Relaxed structures from a DFT study of AlMe2(OiPr) adsorbed on bare Ta(110)

They can include metastable forms and reference structures, such as a clean host or a free molecule. Learned potentials proposed many of the starting structures, and made any amorphous part.

A slab (AlC5H13OTa64), relaxed in rev-vdW-DF2 with the first 32 atoms held:
84
Lattice="11.4314 0 0 -3.8105 10.7776 0 0 0 31.0589" pbc="T T F"
Ta 0.953 1.348 5.009
Ta 3.81 1.348 5.009
Ta 6.669 1.348 5.009
Ta 9.526 1.348 5.009
Ta 0 4.042 5.009
Ta 2.857 4.042 5.009
Ta 5.716 4.042 5.009
Ta 8.573 4.042 5.009
Ta -0.953 6.736 5.009
Ta 1.906 6.736 5.009
Ta 4.763 6.736 5.009
Ta 7.621 6.736 5.009
Ta -1.906 9.43 5.009
Ta 0.953 9.43 5.009
Ta 3.81 9.43 5.009
Ta 6.669 9.43 5.009
Ta 0 0 7.343
Ta 2.857 0 7.343
Ta 5.716 0 7.343
Ta 8.573 0 7.343
Ta -0.953 2.694 7.343
Ta 1.906 2.694 7.343
Ta 4.763 2.694 7.343
Ta 7.621 2.694 7.343
Ta -1.906 5.389 7.343
Ta 0.953 5.389 7.343
Ta 3.81 5.389 7.343
Ta 6.669 5.389 7.343
Ta -2.857 8.083 7.343
Ta 0 8.083 7.343
Ta 2.857 8.083 7.343
Ta 5.716 8.083 7.343
Ta 9.526 1.347 9.637
Ta -0.021 4.024 9.631
Ta 6.679 9.433 9.646
Ta 0.963 1.346 9.659
Ta 3.813 1.34 9.674
Ta 6.668 1.341 9.663
Ta 2.859 4.048 9.712
Ta 5.703 4.047 9.673
Ta 8.553 4.045 9.658
Ta -0.958 6.741 9.664
Ta 4.757 6.735 9.705
Ta 7.606 6.748 9.668
Ta 1.912 6.758 9.671
Ta -1.894 9.435 9.662
Ta 0.959 9.424 9.669
Ta 3.808 9.427 9.667
Ta 0.025 0.018 11.882
Ta 8.562 0.04 11.864
Ta 4.804 2.672 11.892
Ta 7.637 2.67 11.906
Ta 10.456 2.706 11.9
Ta 0.854 5.353 11.908
Ta 6.662 5.364 11.91
Ta 9.47 5.422 11.897
Ta -2.857 8.123 11.909
Ta 0.036 8.06 11.948
Ta 5.81 8.088 11.89
Ta 1.91 10.743 11.923
Ta -0.955 10.767 11.925
Ta 1.951 2.679 11.96
Ta 2.835 8.107 12.007
Ta 3.824 5.349 12.058
H -0.595 4.424 12.967
C 2.128 4.455 13.55
O 3.381 6.985 13.884
H 3.125 4.577 14.056
H 1.662 3.671 14.194
Al 1.55 6.521 14.181
H 6.138 7.539 14.21
H 5.079 9.037 14.202
C 5.374 8.132 14.769
H 5.217 5.388 15.141
C 4.173 7.285 15.104
H 3.49 7.867 15.746
H 5.886 8.483 15.678
C 4.568 5.992 15.796
C 0.979 6.804 16.042
H 3.692 5.392 16.08
H -0.04 6.401 16.154
H 0.929 7.878 16.285
H 5.127 6.227 16.714
H 1.615 6.313 16.794

A slab (AlC5H13OTa64), relaxed in vdW-DF2 with the first 32 atoms held:
84
Lattice="11.7143 0 0 -3.9048 11.0444 0 0 0 31.8277" pbc="T T F"
Ta 0.976 1.381 5.133
Ta 3.905 1.381 5.133
Ta 6.834 1.381 5.133
Ta 9.762 1.381 5.133
Ta 0 4.142 5.133
Ta 2.928 4.142 5.133
Ta 5.857 4.142 5.133
Ta 8.786 4.142 5.133
Ta -0.976 6.902 5.133
Ta 1.953 6.902 5.133
Ta 4.881 6.902 5.133
Ta 7.809 6.902 5.133
Ta -1.953 9.663 5.133
Ta 0.976 9.663 5.133
Ta 3.905 9.663 5.133
Ta 6.834 9.663 5.133
Ta 0 0 7.525
Ta 2.928 0 7.525
Ta 5.857 0 7.525
Ta 8.786 0 7.525
Ta -0.976 2.761 7.525
Ta 1.953 2.761 7.525
Ta 4.881 2.761 7.525
Ta 7.809 2.761 7.525
Ta -1.953 5.523 7.525
Ta 0.976 5.523 7.525
Ta 3.905 5.523 7.525
Ta 6.834 5.523 7.525
Ta -2.928 8.283 7.525
Ta 0 8.283 7.525
Ta 2.928 8.283 7.525
Ta 5.857 8.283 7.525
Ta 0.989 1.383 9.912
Ta 3.91 1.373 9.918
Ta 6.842 1.376 9.893
Ta 9.768 1.378 9.887
Ta -0.018 4.131 9.873
Ta 2.918 4.144 9.935
Ta 5.85 4.149 9.903
Ta 8.777 4.148 9.896
Ta -0.983 6.907 9.904
Ta 1.96 6.926 9.921
Ta 4.871 6.906 9.904
Ta 7.791 6.916 9.912
Ta -1.947 9.664 9.904
Ta 0.986 9.661 9.901
Ta 3.901 9.654 9.912
Ta 6.838 9.672 9.896
Ta 5.869 8.259 12.145
Ta 0.02 0.044 12.194
Ta 4.952 2.744 12.18
Ta -0.971 2.793 12.197
Ta 7.843 2.753 12.183
Ta 3.919 5.435 12.219
Ta 0.885 5.523 12.233
Ta 6.819 5.5 12.208
Ta 9.691 5.574 12.192
Ta 0.009 8.264 12.205
Ta 8.754 8.337 12.206
Ta -0.998 11.036 12.203
Ta 1.961 11.025 12.18
Ta 4.874 11.031 12.159
Ta 2.021 2.751 12.261
Ta 2.943 8.359 12.488
H -0.625 4.559 13.259
C 2.254 4.831 13.936
H 3.251 5.112 14.362
H 1.921 4.046 14.63
Al 1.34 6.791 14.612
O 2.877 7.873 14.6
H 5.528 8.659 15.079
H 3.619 10.44 15.372
H 5.233 6.995 15.629
C 5.03 8.047 15.839
C 3.529 8.327 15.878
C 3.184 9.794 16.138
H 2.102 9.945 16.145
H -0.416 6.172 16.369
C 0.51 6.753 16.408
H 3.074 7.708 16.654
H 0.251 7.759 16.756
H 5.472 8.297 16.807
H 3.581 10.096 17.11
H 1.153 6.295 17.167
